Relaxed structures from a DFT study of the aqueous cleavage of the Si-N bond of Si(NH2)3-NH2 (a cluster model of silicon nitride) by HF with H3PO4; 3 further explicit waters, its parts already together

They can include metastable forms and fragments. Learned potentials proposed many of the starting structures.

The reactants' complex (1 F, 18 H, 4 N, 7 O, 1 P and 1 Si atoms, singlet), relaxed in B3LYP-D4 in a continuum of water:
32
pbc="F F F"
N 1.347 -2.119 2.758
Si 0.555 -1.497 1.398
N 0.917 0.291 1.514
N 1.076 -1.785 -0.23
N -1.077 -1.903 1.456
F 3.068 1.399 -1.933
O -1.624 1.586 -2.82
P -0.397 1.142 -1.929
O -0.574 1.523 -0.479
O 0.824 1.741 -2.608
O -0.394 -0.441 -2.072
O 3.562 0.728 0.644
O -2.978 1.062 0.689
O -3.938 0.835 -1.844
H 1.225 -3.092 3.031
H 2.248 -1.758 3.065
H 0.715 0.684 2.439
H 0.356 0.826 0.805
H 2.029 -1.488 -0.454
H 0.967 -2.75 -0.551
H -1.589 -1.967 2.333
H -1.695 -1.795 0.656
H 0.155 -0.934 -1.371
H -2.532 1.303 -2.473
H 1.924 0.492 1.293
H 2.054 1.539 -2.213
H 4.066 -0.1 0.631
H 3.412 0.949 -0.303
H -2.075 1.254 0.325
H -3.245 1.873 1.147
H -4.645 1.474 -2.026
H -3.738 0.929 -0.877

The products' complex (1 F, 18 H, 4 N, 7 O, 1 P and 1 Si atoms, singlet), relaxed in B3LYP-D4 in a continuum of water:
32
pbc="F F F"
N 0.734 0.065 -2.308
Si 0.315 1.612 -1.228
N -1.311 1.142 -1.09
N -0.052 3.298 -0.301
N 0.424 0.702 2.504
F 0.824 2.542 -2.49
O 0.426 -2.364 -0.88
P 1.146 -2.147 0.448
O 1.807 -3.576 0.891
O 2.281 -1.135 0.318
O 0.206 -1.839 1.615
O 1.491 1.304 -0.111
O -2.441 -1.407 1.498
O -2.218 -1.892 -1.274
H 1.709 0.084 -2.622
H 0.163 0.038 -3.158
H 0.328 -0.325 2.239
H -1.994 1.652 -0.538
H -0.736 3.885 -0.792
H -0.409 3.16 0.65
H -0.498 1.107 2.692
H 1.017 0.809 3.333
H -2.5 -1.729 -0.348
H -1.641 0.204 -1.32
H 0.597 -0.85 -1.82
H 0.857 1.181 1.692
H -1.469 -1.614 1.548
H 1.853 0.364 -0.019
H 2.42 -3.927 0.225
H 0.8 3.86 -0.21
H -2.873 -2.099 2.02
H -1.257 -2.103 -1.163

An intermediate (1 F, 18 H, 4 N, 7 O, 1 P and 1 Si atoms, singlet), relaxed in B3LYP-D4 in a continuum of water:
32
pbc="F F F"
N 0.409 -0.36 -2.45
Si 0.899 -0.062 -0.609
N 1.526 -1.88 -0.389
N 1.47 0.279 1.197
N 0.365 1.776 -0.784
F 2.447 0.365 -1.149
O -0.638 -0.576 -0.123
P -1.97 -0.112 0.656
O -1.85 1.408 0.859
O -3.128 -0.476 -0.269
O -1.975 -0.885 1.972
O -0.076 2.367 2.567
O 0.324 -2.18 2.292
O -2.42 0.147 -2.767
H 0.969 0.203 -3.099
H 0.517 -1.328 -2.766
H 2.548 -1.955 -0.407
H 1.177 -2.534 -1.096
H 1.25 -0.531 1.801
H 2.478 0.445 1.262
H 1.071 2.43 -0.431
H 0.166 2.071 -1.744
H -0.595 -0.127 -2.612
H -0.509 1.913 -0.229
H 1.2 -2.255 0.517
H -2.65 1.078 -2.903
H -0.258 2.056 3.466
H -0.825 2.009 2.006
H -0.576 -1.738 2.235
H 0.385 -2.566 3.177
H 1.005 1.084 1.66
H -2.735 -0.066 -1.84

An intermediate (1 F, 18 H, 4 N, 7 O, 1 P and 1 Si atoms, singlet), relaxed in B3LYP-D4 in a continuum of water:
32
pbc="F F F"
N -0.372 1.672 0.971
Si -1.002 0.973 -0.497
N -2.361 1.395 -1.43
N -0.025 -0.497 -1.082
N -2.075 -0.278 0.548
F 0.034 1.979 -1.441
O 2.024 0.86 2.03
P 2.79 -0.428 1.467
O 3.75 0.125 0.31
O 1.76 -1.363 0.858
O 3.671 -0.972 2.543
O 2.729 1.591 -1.661
O -2.157 -2.447 -1.494
O -0.427 -1.768 2.388
H -0.051 2.636 0.879
H 3.186 2.446 -1.676
H -2.312 2.095 -2.163
H -0.627 -2.715 2.404
H 0.518 -0.28 -1.924
H 0.666 -0.828 -0.359
H -2.511 -0.993 -0.049
H -1.525 -0.801 1.262
H -0.935 1.596 1.818
H -2.832 0.199 1.048
H -3.31 1.086 -1.246
H 0.407 -1.685 1.855
H 1.777 1.81 -1.579
H 1.147 1.079 1.577
H -2.034 -3.38 -1.26
H -2.57 -2.462 -2.372
H -0.635 -1.302 -1.314
H 3.305 0.657 -0.412

An intermediate (1 F, 18 H, 4 N, 7 O, 1 P and 1 Si atoms, singlet), relaxed in B3LYP-D4 in a continuum of water:
32
pbc="F F F"
N -0.04 1.142 -1.285
Si -1.46 1.365 -0.119
N -1.033 0.561 1.47
N -2.939 2.08 -0.497
N -2.101 -0.363 -0.768
F -0.777 2.799 0.434
O 0.482 -1.503 -0.953
P 1.206 -1.838 0.358
O 2.675 -2.404 -0.019
O 1.411 -0.556 1.192
O 0.532 -2.946 1.146
O -1.948 -2.134 1.905
O 4.043 -0.497 -1.379
O 2.606 1.448 -0.07
H -0.287 1.399 -2.249
H 0.284 0.13 -1.295
H -1.092 1.221 2.253
H -1.577 -0.29 1.722
H -3.113 3.068 -0.331
H -3.741 1.596 -0.89
H -1.325 -1.057 -0.799
H -2.851 -0.762 -0.193
H 0.784 1.701 -1.016
H 3.205 -1.748 -0.55
H -2.473 -0.3 -1.722
H -0.021 0.204 1.439
H -2.081 -2.393 2.829
H -1.046 -2.483 1.664
H 3.597 0.297 -0.991
H 3.811 -0.485 -2.32
H 3.081 2.023 0.548
H 2.187 0.727 0.487

An intermediate (1 F, 18 H, 4 N, 7 O, 1 P and 1 Si atoms, singlet), relaxed in B3LYP-D4 in a continuum of water:
32
pbc="F F F"
N 0.799 -1.252 0.54
Si 0.076 -0.541 -1.113
N -1.623 -0.96 -0.645
N -0.464 0.018 -2.929
N 0.342 -2.372 -1.863
F 1.684 -0.257 -1.621
O -0.14 0.209 2.812
P -1.601 0.562 2.573
O -1.656 1.728 1.471
O -2.311 -0.686 1.879
O -2.407 0.991 3.758
O 2.088 2.603 0.081
O 1.861 1.963 2.713
O -0.098 1.055 -0.509
H 0.526 -0.67 1.361
H 0.732 1.577 -0.407
H 2.941 2.258 -0.223
H -1.969 -1.866 -0.965
H -0.846 0.968 -2.884
H 1.079 1.345 2.776
H 1.34 -2.587 -1.957
H -0.062 -3.115 -1.283
H 0.486 -2.201 0.766
H -1.189 -0.563 -3.363
H 0.324 0.054 -3.583
H -2.007 -0.848 0.886
H 2.06 2.4 1.053
H 1.822 -1.28 0.524
H -2.292 -0.27 -0.996
H 1.631 2.724 3.267
H -1.063 1.515 0.678
H -0.063 -2.503 -2.796

An intermediate (1 F, 18 H, 4 N, 7 O, 1 P and 1 Si atoms, singlet), relaxed in B3LYP-D4 in a continuum of water:
32
pbc="F F F"
N 1.809 2.115 0.461
Si 0.707 0.66 1.142
N 1.192 -0.322 -0.21
N -0.384 -0.777 1.805
N -0.678 1.712 1.14
F 1.631 0.607 2.496
O -0.627 -0.022 -2.221
P -2.121 -0.161 -1.629
O -2.419 1.276 -0.979
O -2.087 -1.197 -0.526
O -3.065 -0.347 -2.769
O 0.584 2.615 -2.17
O 0.946 -3.391 1.603
O -0.526 -3.396 -0.713
H 2.795 1.855 0.359
H 1.794 2.94 1.071
H 2.053 -0.084 -0.701
H 1.149 -1.336 -0.106
H -0.832 -0.567 2.702
H 0.143 -1.66 1.928
H -0.533 2.719 1.082
H -1.789 1.478 -0.223
H 1.472 2.416 -0.474
H -1.407 1.532 1.83
H 0.071 -0.168 -1.501
H -1.096 -2.581 -0.686
H 0.065 1.795 -2.298
H -0.081 3.318 -2.117
H 1.884 -3.301 1.379
H 0.479 -3.444 0.732
H -1.133 -0.981 1.115
H 0.002 -3.303 -1.52
